Relaxed surfaces of In5Sn2Bi5 (C2/m)

Miller indices refer to the conventional cell with roughly a = 11.8 Å, b = 5.5 Å, c = 11.9 Å, beta = 112.2°. A slab's termination, or an adsorbate's site, needn't be the most stable one. Unless it was free, the lattice is the bulk crystal's, which may come from another functional.

A (20-1) slab with H added as an adsorbate (Bi20HIn20Sn8), relaxed in RPBE with the first 35 atoms held:
49
Lattice="11.241 0 0 2.8103 11.2601 0 0 0 26.3553" pbc="T T F"
Bi 2.204 5.532 6.171
Bi 11.474 9.896 6.835
Bi 5.721 9.984 6.843
Bi 11.215 3.045 7.117
Bi 4.595 3.853 7.121
In 2.977 8.32 7.434
In 8.601 8.162 7.556
Sn 8.48 1.537 8.019
Sn 2.614 1.611 8.016
In 11.162 6.082 8.329
In 5.857 6.41 8.443
In 0 0 8.954
In 5.621 0 8.954
In 2.81 5.051 9.613
In 8.431 5.051 9.613
Sn 5.621 9.221 9.778
Sn 11.241 9.221 9.778
In 5.621 3.066 10.382
In 11.241 3.066 10.382
Bi 2.81 8.081 10.981
Bi 8.431 8.081 10.981
Bi 2.81 0.91 11.146
Bi 8.431 0.91 11.146
Bi 5.621 6.037 11.928
Bi 11.241 6.037 11.928
Bi 2.81 11.164 12.71
Bi 8.431 11.164 12.71
Bi 2.81 3.994 12.874
Bi 8.431 3.994 12.874
In 5.621 9.008 13.474
In 11.241 9.008 13.474
Sn 5.621 2.853 14.077
Sn 11.241 2.853 14.077
In 2.81 7.024 14.242
In 8.431 7.024 14.242
In 2.93 0.899 14.925
In 8.494 0.876 14.864
In 11.038 5.715 15.421
In 5.641 5.979 15.445
Sn 3.15 10.459 15.835
Sn 8.496 10.473 15.841
In 8.305 3.921 16.345
In 2.676 3.789 16.405
Bi 12.232 8.365 16.71
Bi 5.828 9.041 16.662
Bi 11.203 2.095 17.004
Bi 5.426 2.157 17.017
Bi 2.931 6.418 18.114
H 1.523 5.67 19.038

A (20-1) slab with H added as an adsorbate (Bi20HIn20Sn8), relaxed in RPBE with the first 35 atoms held:
49
Lattice="11.241 0 0 2.8103 11.2601 0 0 0 26.3553" pbc="T T F"
Bi 2.204 5.532 6.171
Bi 11.474 9.896 6.835
Bi 5.721 9.984 6.843
Bi 11.215 3.045 7.117
Bi 4.595 3.853 7.121
In 2.977 8.32 7.434
In 8.601 8.162 7.556
Sn 8.48 1.537 8.019
Sn 2.614 1.611 8.016
In 11.162 6.082 8.329
In 5.857 6.41 8.443
In 0 0 8.954
In 5.621 0 8.954
In 2.81 5.051 9.613
In 8.431 5.051 9.613
Sn 5.621 9.221 9.778
Sn 11.241 9.221 9.778
In 5.621 3.066 10.382
In 11.241 3.066 10.382
Bi 2.81 8.081 10.981
Bi 8.431 8.081 10.981
Bi 2.81 0.91 11.146
Bi 8.431 0.91 11.146
Bi 5.621 6.037 11.928
Bi 11.241 6.037 11.928
Bi 2.81 11.164 12.71
Bi 8.431 11.164 12.71
Bi 2.81 3.994 12.874
Bi 8.431 3.994 12.874
In 5.621 9.008 13.474
In 11.241 9.008 13.474
Sn 5.621 2.853 14.077
Sn 11.241 2.853 14.077
In 2.81 7.024 14.242
In 8.431 7.024 14.242
In 8.483 0.887 14.835
In 2.911 0.978 14.875
In 11.091 5.711 15.395
In 5.709 5.915 15.56
Sn 3.154 10.432 15.808
Sn 8.47 10.419 15.955
In 8.33 3.93 16.331
In 2.685 3.724 16.591
Bi 12.278 8.331 16.745
Bi 5.749 8.944 16.742
H 9.824 9.634 16.915
Bi 11.178 2.031 16.996
Bi 5.526 2.094 17.019
Bi 3.418 6.58 17.68

A (20-1) slab with OH added as an adsorbate (Bi20HIn20OSn8), relaxed in RPBE with the first 35 atoms held:
50
Lattice="11.241 0 0 2.8103 11.2601 0 0 0 26.3553" pbc="T T F"
Bi 2.204 5.532 6.171
Bi 11.474 9.896 6.835
Bi 5.721 9.984 6.843
Bi 11.215 3.045 7.117
Bi 4.595 3.853 7.121
In 2.977 8.32 7.434
In 8.601 8.162 7.556
Sn 8.48 1.537 8.019
Sn 2.614 1.611 8.016
In 11.162 6.082 8.329
In 5.857 6.41 8.443
In 0 0 8.954
In 5.621 0 8.954
In 2.81 5.051 9.613
In 8.431 5.051 9.613
Sn 5.621 9.221 9.778
Sn 11.241 9.221 9.778
In 5.621 3.066 10.382
In 11.241 3.066 10.382
Bi 2.81 8.081 10.981
Bi 8.431 8.081 10.981
Bi 2.81 0.91 11.146
Bi 8.431 0.91 11.146
Bi 5.621 6.037 11.928
Bi 11.241 6.037 11.928
Bi 2.81 11.164 12.71
Bi 8.431 11.164 12.71
Bi 2.81 3.994 12.874
Bi 8.431 3.994 12.874
In 5.621 9.008 13.474
In 11.241 9.008 13.474
Sn 5.621 2.853 14.077
Sn 11.241 2.853 14.077
In 2.81 7.024 14.242
In 8.431 7.024 14.242
In 2.727 1.054 14.883
In 8.512 0.804 14.953
In 11.052 5.707 15.382
In 5.74 5.923 15.585
Sn 3.055 10.365 15.82
Sn 8.251 10.774 15.977
In 8.355 3.877 16.321
In 2.588 4 16.428
O 10.34 10.605 16.729
Bi 12.329 8.207 16.849
Bi 5.609 8.943 16.811
Bi 11.244 1.991 16.989
Bi 5.275 2.419 17.058
H 10.411 11.055 17.591
Bi 3.539 6.691 17.853

A (20-1) slab with OH added as an adsorbate (Bi20HIn20OSn8), relaxed in RPBE with the first 35 atoms held:
50
Lattice="11.241 0 0 2.8103 11.2601 0 0 0 26.3553" pbc="T T F"
Bi 2.204 5.532 6.171
Bi 11.474 9.896 6.835
Bi 5.721 9.984 6.843
Bi 11.215 3.045 7.117
Bi 4.595 3.853 7.121
In 2.977 8.32 7.434
In 8.601 8.162 7.556
Sn 8.48 1.537 8.019
Sn 2.614 1.611 8.016
In 11.162 6.082 8.329
In 5.857 6.41 8.443
In 0 0 8.954
In 5.621 0 8.954
In 2.81 5.051 9.613
In 8.431 5.051 9.613
Sn 5.621 9.221 9.778
Sn 11.241 9.221 9.778
In 5.621 3.066 10.382
In 11.241 3.066 10.382
Bi 2.81 8.081 10.981
Bi 8.431 8.081 10.981
Bi 2.81 0.91 11.146
Bi 8.431 0.91 11.146
Bi 5.621 6.037 11.928
Bi 11.241 6.037 11.928
Bi 2.81 11.164 12.71
Bi 8.431 11.164 12.71
Bi 2.81 3.994 12.874
Bi 8.431 3.994 12.874
In 5.621 9.008 13.474
In 11.241 9.008 13.474
Sn 5.621 2.853 14.077
Sn 11.241 2.853 14.077
In 2.81 7.024 14.242
In 8.431 7.024 14.242
In 8.432 0.881 14.844
In 2.974 0.909 14.949
In 11.089 5.718 15.391
In 5.746 5.913 15.51
Sn 3.084 10.416 15.793
In 8.356 3.945 16.336
Sn 8.664 10.463 16.29
In 2.621 3.78 16.524
Bi 5.709 9.009 16.71
Bi 12.3 8.283 16.813
Bi 11.128 2.003 16.986
Bi 5.481 2.24 17.042
Bi 3.523 6.649 17.656
O 9.708 9.705 17.945
H 9.845 10.373 18.639

A (20-1) slab with OH added as an adsorbate (Bi20HIn20OSn8), relaxed in RPBE with the first 35 atoms held:
50
Lattice="11.241 0 0 2.8103 11.2601 0 0 0 26.3553" pbc="T T F"
Bi 2.204 5.532 6.171
Bi 11.474 9.896 6.835
Bi 5.721 9.984 6.843
Bi 11.215 3.045 7.117
Bi 4.595 3.853 7.121
In 2.977 8.32 7.434
In 8.601 8.162 7.556
Sn 8.48 1.537 8.019
Sn 2.614 1.611 8.016
In 11.162 6.082 8.329
In 5.857 6.41 8.443
In 0 0 8.954
In 5.621 0 8.954
In 2.81 5.051 9.613
In 8.431 5.051 9.613
Sn 5.621 9.221 9.778
Sn 11.241 9.221 9.778
In 5.621 3.066 10.382
In 11.241 3.066 10.382
Bi 2.81 8.081 10.981
Bi 8.431 8.081 10.981
Bi 2.81 0.91 11.146
Bi 8.431 0.91 11.146
Bi 5.621 6.037 11.928
Bi 11.241 6.037 11.928
Bi 2.81 11.164 12.71
Bi 8.431 11.164 12.71
Bi 2.81 3.994 12.874
Bi 8.431 3.994 12.874
In 5.621 9.008 13.474
In 11.241 9.008 13.474
Sn 5.621 2.853 14.077
Sn 11.241 2.853 14.077
In 2.81 7.024 14.242
In 8.431 7.024 14.242
In 8.436 0.906 14.888
In 2.818 0.968 14.951
In 11.017 5.654 15.416
In 5.784 6.05 15.748
Sn 2.978 10.477 15.82
Sn 8.34 10.602 15.83
In 2.794 3.961 16.424
In 8.389 3.809 16.658
Bi 12.181 8.297 16.73
Bi 5.565 9.139 16.83
Bi 11.358 2.099 17.01
Bi 5.48 2.223 17.038
O 7.16 5.493 17.57
Bi 3.381 6.79 17.798
H 7.683 6.262 17.862

A (20-1) slab with C added as an adsorbate (Bi20CIn20Sn8), relaxed in RPBE with the first 35 atoms held:
49
Lattice="11.241 0 0 2.8103 11.2601 0 0 0 26.3553" pbc="T T F"
Bi 2.204 5.532 6.171
Bi 11.474 9.896 6.835
Bi 5.721 9.984 6.843
Bi 11.215 3.045 7.117
Bi 4.595 3.853 7.121
In 2.977 8.32 7.434
In 8.601 8.162 7.556
Sn 8.48 1.537 8.019
Sn 2.614 1.611 8.016
In 11.162 6.082 8.329
In 5.857 6.41 8.443
In 0 0 8.954
In 5.621 0 8.954
In 2.81 5.051 9.613
In 8.431 5.051 9.613
Sn 5.621 9.221 9.778
Sn 11.241 9.221 9.778
In 5.621 3.066 10.382
In 11.241 3.066 10.382
Bi 2.81 8.081 10.981
Bi 8.431 8.081 10.981
Bi 2.81 0.91 11.146
Bi 8.431 0.91 11.146
Bi 5.621 6.037 11.928
Bi 11.241 6.037 11.928
Bi 2.81 11.164 12.71
Bi 8.431 11.164 12.71
Bi 2.81 3.994 12.874
Bi 8.431 3.994 12.874
In 5.621 9.008 13.474
In 11.241 9.008 13.474
Sn 5.621 2.853 14.077
Sn 11.241 2.853 14.077
In 2.81 7.024 14.242
In 8.431 7.024 14.242
C 9.86 10.522 14.464
In 8.47 1.026 14.866
In 3.203 0.76 15.035
In 11.095 5.722 15.407
In 5.645 5.848 15.496
Sn 3.303 10.364 15.788
In 8.337 3.921 16.373
Bi 6.154 8.933 16.545
Sn 9.053 10.178 16.511
In 2.642 3.463 16.718
Bi 12.397 8.294 16.785
Bi 11.172 1.939 16.989
Bi 5.596 2.013 17.018
Bi 3.356 6.289 17.628

A (20-1) slab with C added as an adsorbate (Bi20CIn20Sn8), relaxed in RPBE with the first 35 atoms held:
49
Lattice="11.241 0 0 2.8103 11.2601 0 0 0 26.3553" pbc="T T F"
Bi 2.204 5.532 6.171
Bi 11.474 9.896 6.835
Bi 5.721 9.984 6.843
Bi 11.215 3.045 7.117
Bi 4.595 3.853 7.121
In 2.977 8.32 7.434
In 8.601 8.162 7.556
Sn 8.48 1.537 8.019
Sn 2.614 1.611 8.016
In 11.162 6.082 8.329
In 5.857 6.41 8.443
In 0 0 8.954
In 5.621 0 8.954
In 2.81 5.051 9.613
In 8.431 5.051 9.613
Sn 5.621 9.221 9.778
Sn 11.241 9.221 9.778
In 5.621 3.066 10.382
In 11.241 3.066 10.382
Bi 2.81 8.081 10.981
Bi 8.431 8.081 10.981
Bi 2.81 0.91 11.146
Bi 8.431 0.91 11.146
Bi 5.621 6.037 11.928
Bi 11.241 6.037 11.928
Bi 2.81 11.164 12.71
Bi 8.431 11.164 12.71
Bi 2.81 3.994 12.874
Bi 8.431 3.994 12.874
In 5.621 9.008 13.474
In 11.241 9.008 13.474
Sn 5.621 2.853 14.077
Sn 11.241 2.853 14.077
In 2.81 7.024 14.242
In 8.431 7.024 14.242
In 3.089 0.81 14.946
In 8.541 0.871 14.873
C 6.45 7.625 15.133
In 10.969 5.737 15.348
In 5.419 5.67 15.498
Sn 3.302 10.283 15.797
Sn 8.749 10.387 15.826
In 8.283 3.933 16.352
In 2.623 3.389 16.753
Bi 12.483 8.125 16.8
Bi 6.118 8.985 16.905
Bi 11.107 1.853 16.981
Bi 5.597 1.996 17.023
Bi 3.417 6.177 17.794

A (20-1) slab with CO2H added as an adsorbate (Bi20CHIn20O2Sn8), relaxed in RPBE with the first 35 atoms held:
52
Lattice="11.241 0 0 2.8103 11.2601 0 0 0 26.3553" pbc="T T F"
Bi 2.204 5.532 6.171
Bi 11.474 9.896 6.835
Bi 5.721 9.984 6.843
Bi 11.215 3.045 7.117
Bi 4.595 3.853 7.121
In 2.977 8.32 7.434
In 8.601 8.162 7.556
Sn 8.48 1.537 8.019
Sn 2.614 1.611 8.016
In 11.162 6.082 8.329
In 5.857 6.41 8.443
In 0 0 8.954
In 5.621 0 8.954
In 2.81 5.051 9.613
In 8.431 5.051 9.613
Sn 5.621 9.221 9.778
Sn 11.241 9.221 9.778
In 5.621 3.066 10.382
In 11.241 3.066 10.382
Bi 2.81 8.081 10.981
Bi 8.431 8.081 10.981
Bi 2.81 0.91 11.146
Bi 8.431 0.91 11.146
Bi 5.621 6.037 11.928
Bi 11.241 6.037 11.928
Bi 2.81 11.164 12.71
Bi 8.431 11.164 12.71
Bi 2.81 3.994 12.874
Bi 8.431 3.994 12.874
In 5.621 9.008 13.474
In 11.241 9.008 13.474
Sn 5.621 2.853 14.077
Sn 11.241 2.853 14.077
In 2.81 7.024 14.242
In 8.431 7.024 14.242
In 3.116 0.84 14.998
In 8.177 0.672 15.06
In 11.076 5.736 15.432
In 5.703 5.874 15.546
Sn 3.138 10.523 15.801
In 8.36 3.897 16.311
In 2.576 3.74 16.519
Bi 12.258 8.413 16.691
Bi 5.788 8.973 16.658
Sn 8.6 10.452 16.855
Bi 11.127 2.082 17.017
Bi 5.437 2.284 17.078
Bi 3.368 6.598 17.606
C 8.814 9.996 19.128
O 8.691 8.886 19.614
O 9.155 11.091 19.896
H 9.255 10.762 20.819

A (20-1) slab with CO2H added as an adsorbate (Bi20CHIn20O2Sn8), relaxed in RPBE with the first 35 atoms held:
52
Lattice="11.241 0 0 2.8103 11.2601 0 0 0 26.3553" pbc="T T F"
Bi 2.204 5.532 6.171
Bi 11.474 9.896 6.835
Bi 5.721 9.984 6.843
Bi 11.215 3.045 7.117
Bi 4.595 3.853 7.121
In 2.977 8.32 7.434
In 8.601 8.162 7.556
Sn 8.48 1.537 8.019
Sn 2.614 1.611 8.016
In 11.162 6.082 8.329
In 5.857 6.41 8.443
In 0 0 8.954
In 5.621 0 8.954
In 2.81 5.051 9.613
In 8.431 5.051 9.613
Sn 5.621 9.221 9.778
Sn 11.241 9.221 9.778
In 5.621 3.066 10.382
In 11.241 3.066 10.382
Bi 2.81 8.081 10.981
Bi 8.431 8.081 10.981
Bi 2.81 0.91 11.146
Bi 8.431 0.91 11.146
Bi 5.621 6.037 11.928
Bi 11.241 6.037 11.928
Bi 2.81 11.164 12.71
Bi 8.431 11.164 12.71
Bi 2.81 3.994 12.874
Bi 8.431 3.994 12.874
In 5.621 9.008 13.474
In 11.241 9.008 13.474
Sn 5.621 2.853 14.077
Sn 11.241 2.853 14.077
In 2.81 7.024 14.242
In 8.431 7.024 14.242
In 2.896 0.955 14.983
In 8.475 1.132 15.064
In 10.925 5.608 15.49
In 5.798 5.934 15.605
Sn 3.03 10.505 15.837
Sn 8.573 10.662 15.817
In 2.736 3.931 16.438
Bi 12.266 8.254 16.681
Bi 5.651 9.101 16.759
In 8.363 4.058 16.925
Bi 11.108 2.15 17.023
Bi 5.615 2.305 17.048
Bi 3.549 6.832 17.725
C 8.077 5.212 18.954
O 7.179 6.009 19.175
O 9.038 4.933 19.903
H 8.82 5.478 20.695

A (20-1) slab with CO2H added as an adsorbate (Bi20CHIn20O2Sn8), relaxed in RPBE with the first 35 atoms held:
52
Lattice="11.241 0 0 2.8103 11.2601 0 0 0 26.3553" pbc="T T F"
Bi 2.204 5.532 6.171
Bi 11.474 9.896 6.835
Bi 5.721 9.984 6.843
Bi 11.215 3.045 7.117
Bi 4.595 3.853 7.121
In 2.977 8.32 7.434
In 8.601 8.162 7.556
Sn 8.48 1.537 8.019
Sn 2.614 1.611 8.016
In 11.162 6.082 8.329
In 5.857 6.41 8.443
In 0 0 8.954
In 5.621 0 8.954
In 2.81 5.051 9.613
In 8.431 5.051 9.613
Sn 5.621 9.221 9.778
Sn 11.241 9.221 9.778
In 5.621 3.066 10.382
In 11.241 3.066 10.382
Bi 2.81 8.081 10.981
Bi 8.431 8.081 10.981
Bi 2.81 0.91 11.146
Bi 8.431 0.91 11.146
Bi 5.621 6.037 11.928
Bi 11.241 6.037 11.928
Bi 2.81 11.164 12.71
Bi 8.431 11.164 12.71
Bi 2.81 3.994 12.874
Bi 8.431 3.994 12.874
In 5.621 9.008 13.474
In 11.241 9.008 13.474
Sn 5.621 2.853 14.077
Sn 11.241 2.853 14.077
In 2.81 7.024 14.242
In 8.431 7.024 14.242
In 8.174 0.682 15.04
In 3.12 0.834 14.998
In 11.078 5.733 15.414
In 5.706 5.921 15.551
Sn 3.124 10.522 15.804
In 8.348 3.911 16.299
In 2.547 3.709 16.538
Bi 12.293 8.368 16.711
Bi 5.772 9.017 16.691
Sn 8.606 10.487 16.824
Bi 11.096 2.077 17.018
Bi 5.429 2.298 17.081
Bi 3.376 6.54 17.619
C 9.093 10.335 19.114
H 7.278 9.891 19.532
O 10.228 10.521 19.497
O 8.112 10.008 20.026
